Relaxed point defects in Ba2Bi2O5 (P21/c)

Each is one defect in a periodic cell, named by the atoms that it adds and removes. Nearby atoms may have rearranged, and its site needn't be the most stable one. Unless it was free, the lattice is the bulk crystal's, which may come from another functional.

One interstitial H atom (Ba12Bi12HO30, charge +1), loosely relaxed in r2SCAN+rVV10:
55
Lattice="1.0178 7.5537 -5.9614 8.3459 0 -6.0219 -6.3103 -7.5537 -5.901" pbc="T T T"
Ba 3.669 0.528 -16.328
Ba 1.327 -0.578 -13.58
O 0.881 -3.11 -13.463
O 3.781 0.62 -13.339
Ba 3.26 3.175 -13.278
Bi -2.333 -0.942 -13.19
O 0.72 1.819 -12.155
O 0.711 -5.774 -12.121
O 5.726 3.837 -11.992
O -1.615 -3.79 -11.84
O 3.351 -1.842 -11.682
Bi 6.397 0.945 -10.674
Bi -0.831 1.053 -10.705
Ba 0.836 -3.186 -10.558
Ba 8.173 4.349 -10.604
O 0.365 -0.63 -10.493
O 7.661 6.871 -10.537
O 3.22 3.113 -10.398
O 3.194 -4.504 -10.309
Ba 2.766 0.586 -10.275
Bi 4.512 4.73 -10.291
Bi -2.827 -2.853 -10.231
Bi 4.5 -2.9 -10.221
O 0.196 -5.568 -9.152
O 0.228 2.038 -9.19
O 7.495 1.988 -9.203
O 5.185 -0.058 -9.048
O -2.137 -7.481 -8.852
O -2.184 0.097 -8.875
O 2.88 5.565 -8.756
O 2.877 -2.018 -8.74
O -4.54 -2.037 -8.649
H -2.662 0.851 -8.468
Bi -1.427 -4.679 -7.659
O -0.105 -3.088 -7.56
Ba 0.333 -0.548 -7.6
Bi 5.885 2.839 -7.649
Bi -1.395 2.914 -7.568
O -0.079 4.479 -7.513
O 2.672 0.663 -7.435
O -4.694 -6.918 -7.294
Bi 3.991 -0.936 -7.306
Ba 2.249 3.205 -7.319
Ba -5.13 -4.411 -7.235
Bi -3.449 -1.14 -7.111
O -0.268 1.827 -6.164
O -2.658 -3.757 -5.958
O 2.36 -1.773 -5.768
O 2.333 5.736 -5.754
Bi 5.35 0.938 -4.677
Ba -0.144 -3.165 -4.641
O -0.621 -0.648 -4.585
O 2.194 3.092 -4.391
Ba 1.727 0.578 -4.324
Ba -0.731 -0.567 -1.679

One interstitial H atom (Ba12Bi12HO30, charge -1), relaxed in r2SCAN+rVV10:
55
Lattice="1.0178 7.5537 -5.9614 8.3459 0 -6.0219 -6.3103 -7.5537 -5.901" pbc="T T T"
Ba 3.783 0.548 -16.239
Ba 1.347 -0.607 -13.61
O 0.84 -3.088 -13.527
Ba 3.282 3.186 -13.346
Bi -2.284 -0.953 -13.224
O 3.692 0.623 -13.199
O 0.749 -5.717 -12.121
O 0.726 1.781 -12.148
O 5.671 3.819 -12.019
O -1.633 -3.826 -11.829
O 3.209 -2.058 -11.843
H 5.083 -0.807 -10.972
Ba 0.855 -3.214 -10.65
Bi -0.929 0.924 -10.594
Bi 6.377 0.908 -10.585
Ba 8.142 4.337 -10.645
O 7.72 6.886 -10.644
O 0.407 -0.663 -10.485
Ba 2.802 0.531 -10.375
O 3.183 3.081 -10.366
O 3.179 -4.497 -10.252
Bi 4.5 -2.84 -10.317
Bi 4.496 4.687 -10.312
Bi -2.837 -2.856 -10.223
O 0.228 -5.596 -9.158
O 0.196 2.018 -9.185
O 7.575 2.034 -9.154
O -2.119 0.049 -8.906
O -4.597 -1.96 -8.756
O 2.896 -1.871 -8.806
O 5.285 0.321 -8.652
O 2.882 5.545 -8.741
Bi 5.899 2.787 -7.711
Bi -1.413 -4.727 -7.624
Ba 0.311 -0.58 -7.647
Bi -1.422 2.813 -7.613
O -0.09 -3.126 -7.535
O -0.101 4.422 -7.501
O -4.617 -6.907 -7.323
Ba -5.14 -4.379 -7.297
Bi 3.977 -0.907 -7.269
O 2.622 0.662 -7.291
Ba 2.253 3.193 -7.329
Bi -3.4 -1.052 -7.214
O -0.293 1.752 -6.177
O -2.64 -3.73 -5.992
O 2.307 -1.831 -5.77
O 2.394 5.766 -5.784
Bi 5.403 0.954 -4.725
Ba -0.172 -3.199 -4.637
O -0.604 -0.656 -4.404
O 2.148 3.105 -4.42
Ba 1.72 0.571 -4.349
O 4.183 -0.003 -3.06
Ba -0.659 -0.584 -1.589

One interstitial H atom (Ba12Bi12HO30, atomic moments summing to 0.7 μB), loosely relaxed in r2SCAN+rVV10:
55
Lattice="1.0178 7.5537 -5.9614 8.3459 0 -6.0219 -6.3103 -7.5537 -5.901" pbc="T T T"
Ba 3.688 0.562 -16.328
Ba 1.361 -0.585 -13.615
O 0.831 -3.1 -13.515
O 3.856 0.639 -13.401
Ba 3.291 3.187 -13.315
Bi -2.317 -0.934 -13.196
O 0.739 1.793 -12.158
O 0.726 -5.755 -12.135
O 5.698 3.851 -12.008
O -1.613 -3.798 -11.818
O 3.199 -1.874 -11.809
Bi 6.405 0.932 -10.667
Bi -0.839 1.074 -10.681
Ba 0.853 -3.162 -10.609
Ba 8.163 4.341 -10.617
O 7.675 6.885 -10.594
O 0.339 -0.628 -10.463
O 3.194 -4.454 -10.352
O 3.216 3.096 -10.394
Ba 2.763 0.563 -10.264
Bi 4.508 4.717 -10.295
Bi 4.548 -2.855 -10.229
Bi -2.837 -2.834 -10.216
O 0.224 -5.571 -9.162
O 0.275 2.02 -9.174
O 7.501 2.003 -9.192
O -2.131 -7.513 -8.897
O -2.165 0.103 -8.873
O 5.208 0.084 -8.913
O 2.862 -1.959 -8.768
O -4.594 -2.012 -8.699
O 2.891 5.55 -8.739
H -2.735 0.765 -8.416
Bi 5.871 2.816 -7.673
Bi -1.417 -4.678 -7.65
Ba 0.322 -0.546 -7.603
Bi -1.414 2.891 -7.588
O -0.085 -3.098 -7.516
O -0.065 4.449 -7.459
O 2.664 0.657 -7.386
O -4.675 -6.908 -7.312
Bi 3.991 -0.943 -7.297
Ba 2.247 3.195 -7.293
Ba -5.16 -4.394 -7.242
Bi -3.491 -1.196 -7.083
O -0.245 1.805 -6.11
O -2.633 -3.836 -5.944
O 2.335 -1.788 -5.756
O 2.355 5.766 -5.764
Bi 5.363 0.957 -4.693
Ba -0.144 -3.177 -4.628
O -0.619 -0.663 -4.506
O 2.192 3.102 -4.387
Ba 1.719 0.579 -4.326
Ba -0.716 -0.585 -1.659
